Relaxed crystal structures

LaAuCd2 (Cmcm), relaxed in r2SCAN:
{"group": "Cmcm", "cell": {"a": 4.644, "b": 10.42, "c": 8.013}, "sites": [["La", "4c", 0, 0.0723, 0.25], ["Au", "4c", 0, 0.7778, 0.25], ["Cd", "8f", 0, 0.3638, 0.0564]]}

YPtCd2 (Cmcm), relaxed in r2SCAN:
{"group": "Cmcm", "cell": {"a": 4.128, "b": 9.842, "c": 8.552}, "sites": [["Y", "4c", 0, 0.0658, 0.25], ["Pt", "4c", 0, 0.7709, 0.25], ["Cd", "8f", 0, 0.3582, 0.0471]]}

YCd2As (P4/mmm), relaxed in r2SCAN:
{"group": "P4/mmm", "cell": {"a": 4.184, "c": 16.303}, "sites": [["Y", "1a", 0, 0, 0], ["As", "1c", 0.5, 0.5, 0], ["As", "2g", 0, 0, 0.1779], ["Y", "2h", 0.5, 0.5, 0.1748], ["Cd", "2g", 0, 0, 0.344], ["Cd", "2h", 0.5, 0.5, 0.3709], ["Cd", "2e", 0, 0.5, 0.5]]}

YPtCd2 (Fm-3m), relaxed in r2SCAN:
{"group": "Fm-3m", "cell": {"a": 6.843}, "sites": [["Y", "4a", 0, 0, 0], ["Pt", "4b", 0.5, 0.5, 0.5], ["Cd", "8c", 0.25, 0.25, 0.25]]}

YPtCd2 (Pnma), relaxed in r2SCAN:
{"group": "Pnma", "cell": {"a": 7.835, "b": 8.378, "c": 5.336}, "sites": [["Y", "4c", 0.036, 0.25, 0.0945], ["Pt", "4c", 0.3861, 0.25, 0.9022], ["Cd", "8d", 0.1792, 0.0513, 0.6021]]}

YPtCd2 (Cmcm), relaxed in r2SCAN:
{"group": "Cmcm", "cell": {"a": 4.149, "b": 20.194, "c": 4.135}, "sites": [["Y", "4c", 0, 0.1946, 0.25], ["Pt", "4c", 0, 0.3373, 0.25], ["Cd", "4c", 0, 0.5609, 0.25], ["Cd", "4c", 0, 0.9399, 0.25]]}

ScPtCd2 (Cmcm), relaxed in r2SCAN:
{"group": "Cmcm", "cell": {"a": 4.037, "b": 19.851, "c": 3.987}, "sites": [["Sc", "4c", 0, 0.1991, 0.25], ["Pt", "4c", 0, 0.3319, 0.25], ["Cd", "4c", 0, 0.5629, 0.25], ["Cd", "4c", 0, 0.9362, 0.25]]}
